Relaxed crystal structures

AgSbSe2 (R-3m), relaxed in r2SCAN+rVV10:
{"group": "R-3m", "cell": {"a": 4.082, "c": 19.481}, "sites": [["Ag", "3a", 0, 0, 0], ["Sb", "3b", 0, 0, 0.5], ["Se", "6c", 0, 0, 0.2524]]}

La3SbSe3 (R3c), relaxed in r2SCAN+rVV10:
{"group": "R3c", "cell": {"a": 12.977, "c": 8.078}, "sites": [["La", "18b", 0.8311, 0.043, 0.4167], ["Sb", "6a", 0, 0, 0.1563], ["Se", "18b", 0.8845, 0.2655, 0.6172]]}

Ac3SbSe3 (R3c), relaxed in r2SCAN+rVV10:
{"group": "R3c", "cell": {"a": 13.405, "c": 8.359}, "sites": [["Ac", "18b", 0.8316, 0.0425, 0.4167], ["Sb", "6a", 0, 0, 0.1568], ["Se", "18b", 0.8857, 0.2656, 0.617]]}

Ca3Th3Sb2Se6 (R3), relaxed in r2SCAN+rVV10:
{"group": "R3", "cell": {"a": 12.737, "c": 7.916}, "sites": [["Th", "9b", 0.8316, 0.0461, 0.4167], ["Ca", "9b", 0.9597, 0.1666, 0.9192], ["Sb", "3a", 0, 0, 0.1631], ["Sb", "3a", 0, 0, 0.652], ["Se", "9b", 0.8794, 0.2589, 0.634], ["Se", "9b", 0.7404, 0.1128, 0.1122]]}

TlSbSe2 (P4/mmm), relaxed in r2SCAN+rVV10:
{"group": "P4/mmm", "cell": {"a": 3.651, "c": 7.637}, "sites": [["Sb", "1a", 0, 0, 0], ["Tl", "1b", 0, 0, 0.5], ["Se", "2h", 0.5, 0.5, 0.2166]]}

La3SbSe3 (Cc), relaxed in r2SCAN+rVV10:
{"group": "Cc", "cell": {"a": 9.24, "b": 13.148, "c": 7.951, "beta": 125.42}, "sites": [["La", "4a", 0.9375, 0.1868, 0.375], ["La", "4a", 0.3019, 0.936, 0.6192], ["La", "4a", 0.7479, 0.8722, 0.2462], ["Sb", "4a", 0.5737, 0.0773, -0.0028], ["Se", "4a", -0.0027, -0.002, 0.1454], ["Se", "4a", 0.5965, 0.2504, 0.35], ["Se", "4a", 0.8169, 0.6753, 0.4916]]}

La3Ac3Sb2Se6 (R3), relaxed in r2SCAN+rVV10:
{"group": "R3", "cell": {"a": 13.199, "c": 8.226}, "sites": [["La", "9b", 0.831, 0.0421, 0.4167], ["Ac", "9b", 0.9573, 0.1687, 0.9179], ["Sb", "3a", 0, 0, 0.167], ["Sb", "3a", 0, 0, 0.6476], ["Se", "9b", 0.8822, 0.2623, 0.6149], ["Se", "9b", 0.7324, 0.1121, 0.1208]]}

La3SbSe3 (R3c), relaxed in PBEsol:
{"group": "R3c", "cell": {"a": 12.792, "c": 7.987}, "sites": [["La", "18b", 0.8302, 0.044, 0.4167], ["Sb", "6a", 0, 0, 0.1576], ["Se", "18b", 0.8847, 0.2694, 0.615]]}

La3SbSe3 (C2), relaxed in r2SCAN+rVV10:
{"group": "C2", "cell": {"a": 13.147, "b": 9.225, "c": 9.247, "beta": 135.59}, "sites": [["La", "2a", 0, 0.375, 0], ["La", "2b", 0, 0.6201, 0.5], ["La", "4c", 0.751, 0.2441, 0.3748], ["La", "4c", 0.1263, -0.0066, 0.8697], ["Sb", "4c", 0.8306, 0.0728, 0.753], ["Se", "4c", 0.3262, 0.4201, 0.3998], ["Se", "4c", 0.0748, 0.3202, 0.7505], ["Se", "4c", 0.9262, 0.6713, 0.1018]]}

La3SbSe3 (P4/nmm), relaxed in r2SCAN+rVV10:
{"group": "P4/nmm", "origin": 2, "cell": {"a": 4.292, "c": 21.591}, "sites": [["Sb", "2a", 0.75, 0.25, 0], ["La", "2c", 0.25, 0.25, 0.1196], ["Se", "2c", 0.25, 0.25, 0.2836], ["La", "2c", 0.25, 0.25, 0.4307], ["Se", "2c", 0.25, 0.25, 0.5704], ["La", "2c", 0.25, 0.25, 0.7098], ["Se", "2c", 0.25, 0.25, 0.8458]]}
